Relaxed structures from a DFT study of these cases:
- bis(2,4-dimethylpentadienyl)ruthenium adsorbed on methylated amorphous SiO2 (a model of SiOCH), with 2.8 Si-CH3 and 1.4 OH per nm²
- the reaction O-H* + Ru(dmpd)2 → O-Ru(dmpd)* + Hdmpd (Ru(dmpd)2 = bis(2,4-dimethylpentadienyl)ruthenium) on methylated amorphous SiO2 (a model of SiOCH), with 2.8 Si-CH3 and 1.4 OH per nm²

They can include metastable forms and reference structures, such as a clean host or a free molecule. Learned potentials proposed many of the starting structures, and made any amorphous part.

A slab (C11H30O56RuSi29), relaxed in r2SCAN+rVV10 with the first 34 atoms held:
127
Lattice="12.0481 0 0 -0.1842 12.0409 0 0 0 35" pbc="T T F"
H 6.495 8.504 6
H 1.397 2.37 6.221
H 5.891 4.253 6.189
H 11.44 11.547 6.236
O 0.269 11.591 6.618
O 0.771 2.226 6.933
O 8.161 3.645 7.092
H 10.633 4.226 7.212
Si 6.606 3.958 7.436
Si 6.571 8.685 7.449
Si 0.771 0.764 7.654
O 7.192 10.182 7.743
H 2.94 4.14 7.884
Si 9.444 3.98 8.027
O 5.941 2.668 8.147
O 7.549 7.546 8.092
O 5.076 8.57 8.086
O 2.237 0.405 8.21
O 6.488 5.182 8.481
O 9.145 0.083 8.704
O 11.695 0.874 8.784
O 9.067 5.368 8.81
O 3.884 10.753 8.875
O 9.703 2.679 8.951
Si 7.654 6.183 8.968
Si 7.948 10.878 9.001
Si 3.326 0.06 9.346
Si 10.2 1.178 9.301
Si 4.285 9.267 9.312
O 8.806 9.659 9.647
O 2.968 8.441 9.835
O 6.863 11.426 10.101
O 5.329 9.28 10.562
O 2.308 11.819 10.685
Si 3.018 4.297 9.33
O 3.019 5.893 9.465
O 4.473 1.163 9.661
Si 5.368 2.513 9.67
O 4.386 3.744 9.99
O 1.804 3.6 10.148
O 7.306 6.461 10.518
Si 2.85 7.022 10.576
O 6.536 2.621 10.81
O 10.324 1.088 10.903
Si 9.202 9.483 11.213
O 1.404 6.789 11.278
O 11.727 3.261 11.533
O 10.678 10.031 11.48
O 4.132 7.033 11.584
Si 1.297 3.313 11.662
O 9.02 7.968 11.718
Si 7.093 11.467 11.715
Si 10.465 2.335 11.926
O 9.039 3.159 11.861
Si 4.968 8.401 11.917
Si 7.582 2.411 12.035
Si 7.676 7.092 11.951
Si 2.003 0.295 12.132
O 7.936 0.845 12.067
O 8.169 10.345 12.097
O 1.968 1.929 12.21
O 0.313 11.834 12.333
O 6.407 7.961 12.517
O 1.686 4.574 12.639
Si 1.157 6.12 12.741
O 5.86 11.269 12.742
Si 11.418 10.62 12.79
O 3.977 9.248 12.871
O 8.009 5.969 13.04
O 0.254 9.364 13.303
O 2.735 11.616 13.259
O 10.753 1.833 13.416
O 11.698 6.125 13.351
O 7.079 2.759 13.538
O 1.929 7.176 13.724
H 9.213 3.881 13.789
O 10.379 11.256 13.872
Si 3.354 10.283 13.956
Si 1.134 8.48 14.334
Si 5.965 11.248 14.406
Si 10.345 0.718 14.524
Si 8.499 5.788 14.583
H 7.111 9.128 14.64
O 9.148 4.289 14.662
H 8.283 10.432 14.79
O 6.236 0.725 14.932
O 8.791 1.038 14.866
Si 7.385 1.869 14.91
Si 11.308 6.469 14.931
O 2.262 9.498 14.881
O 4.531 10.716 14.95
O 9.721 6.813 14.963
C 7.272 10.128 15.046
H 6.211 5.558 15.423
O 0.077 7.839 15.384
H 11.454 4.146 15.734
C 7.101 6.107 15.731
H 6.861 7.172 15.713
O 11.304 0.881 15.796
H 0.885 5.063 16.076
C 11.842 5.112 16.053
H 7.179 10.077 16.134
H 6.315 3.469 16.425
C 7.178 2.805 16.477
H 10.718 9.567 16.506
H 8.057 3.387 16.742
H 7.342 5.838 16.76
H 11.5 5.304 17.073
H 6.977 2.074 17.263
C 10.35 10.123 17.367
Ru 11.199 0.026 17.523
H 0.888 9.318 17.475
H 9.281 10.013 17.514
H 8.463 11.564 18.204
H 8.947 1.308 18.266
C 9.367 0.312 18.4
C 0.483 9.398 18.484
C 11.256 10.193 18.482
H 0.284 8.376 18.823
H 1.24 9.836 19.134
C 10.346 0.214 19.452
C 11.058 11.154 19.511
H 10.388 2.318 19.867
H 11.861 11.239 20.238
C 10.581 1.374 20.38
H 11.6 1.39 20.769
H 9.891 1.322 21.228

A slab (C11H30O56RuSi29), relaxed in r2SCAN+rVV10 with the first 34 atoms held:
127
Lattice="12.0481 0 0 -0.1842 12.0409 0 0 0 35" pbc="T T F"
H 6.495 8.504 6
H 1.397 2.37 6.221
H 5.891 4.253 6.189
H 11.44 11.547 6.236
O 0.269 11.59 6.618
O 0.771 2.226 6.933
O 8.161 3.645 7.092
H 10.634 4.226 7.212
Si 6.606 3.958 7.436
Si 6.571 8.685 7.449
Si 0.771 0.764 7.654
O 7.192 10.182 7.744
H 2.94 4.14 7.884
Si 9.444 3.98 8.027
O 5.941 2.668 8.148
O 7.549 7.546 8.092
O 5.076 8.57 8.086
O 2.237 0.405 8.21
O 6.488 5.182 8.481
O 9.145 0.083 8.704
O 11.695 0.874 8.784
O 9.067 5.368 8.81
O 3.884 10.753 8.875
O 9.703 2.679 8.951
Si 7.654 6.183 8.968
Si 7.948 10.878 9.001
Si 3.326 0.06 9.347
Si 10.2 1.178 9.301
Si 4.285 9.267 9.312
O 8.806 9.659 9.647
O 2.968 8.441 9.835
O 6.863 11.426 10.101
O 5.329 9.28 10.562
O 2.308 11.819 10.685
Si 3.018 4.297 9.329
O 3.02 5.892 9.464
O 4.474 1.163 9.662
Si 5.368 2.513 9.67
O 4.385 3.744 9.991
O 1.803 3.599 10.148
O 7.308 6.461 10.518
Si 2.851 7.021 10.575
O 6.537 2.622 10.809
O 10.324 1.088 10.903
Si 9.201 9.483 11.213
O 1.404 6.788 11.276
O 11.727 3.261 11.535
O 10.677 10.033 11.483
O 4.132 7.032 11.583
Si 1.298 3.313 11.662
O 9.021 7.968 11.718
Si 7.092 11.468 11.715
Si 10.466 2.335 11.928
O 9.039 3.159 11.861
Si 4.968 8.4 11.917
Si 7.582 2.412 12.034
Si 7.677 7.092 11.951
Si 2.003 0.294 12.132
O 7.936 0.845 12.066
O 8.168 10.345 12.097
O 1.969 1.928 12.21
O 0.313 11.833 12.335
O 6.408 7.96 12.517
O 1.688 4.573 12.638
Si 1.158 6.118 12.739
O 5.859 11.27 12.741
Si 11.418 10.621 12.793
O 3.978 9.246 12.871
O 8.01 5.969 13.04
O 11.7 6.122 13.35
O 0.252 9.364 13.306
O 2.736 11.614 13.259
O 10.753 1.833 13.418
O 7.076 2.76 13.535
O 1.931 7.176 13.72
H 9.212 3.88 13.79
O 10.38 11.258 13.876
Si 3.355 10.281 13.956
Si 1.135 8.477 14.334
Si 5.963 11.251 14.405
Si 10.341 0.721 14.527
Si 8.5 5.788 14.583
H 7.105 9.13 14.646
O 9.145 4.287 14.664
H 8.282 10.432 14.784
O 6.231 0.728 14.93
O 8.784 1.038 14.861
Si 7.38 1.871 14.908
Si 11.311 6.464 14.93
O 2.262 9.496 14.88
O 4.53 10.716 14.95
O 9.724 6.81 14.963
C 7.271 10.131 15.046
H 6.211 5.567 15.424
O 0.082 7.832 15.385
H 11.448 4.14 15.734
C 7.104 6.111 15.732
H 6.868 7.177 15.716
O 11.288 0.89 15.807
H 0.886 5.05 16.067
C 11.843 5.106 16.05
H 7.182 10.086 16.134
H 6.317 3.479 16.419
C 7.174 2.808 16.475
H 10.769 9.572 16.461
H 8.056 3.382 16.745
H 7.344 5.839 16.761
H 11.507 5.3 17.072
H 6.963 2.078 17.26
C 10.38 10.101 17.328
H 0.94 9.376 17.441
Ru 11.173 0.02 17.525
H 9.313 9.957 17.465
H 8.445 11.472 18.167
H 8.877 1.222 18.269
C 9.324 0.237 18.388
C 0.528 9.427 18.449
C 11.275 10.179 18.451
H 0.364 8.394 18.772
H 1.267 9.882 19.108
C 10.292 0.145 19.45
C 11.037 11.113 19.498
H 10.248 2.238 19.918
H 11.829 11.208 20.235
C 10.479 1.29 20.406
H 11.496 1.338 20.798
H 9.792 1.188 21.252
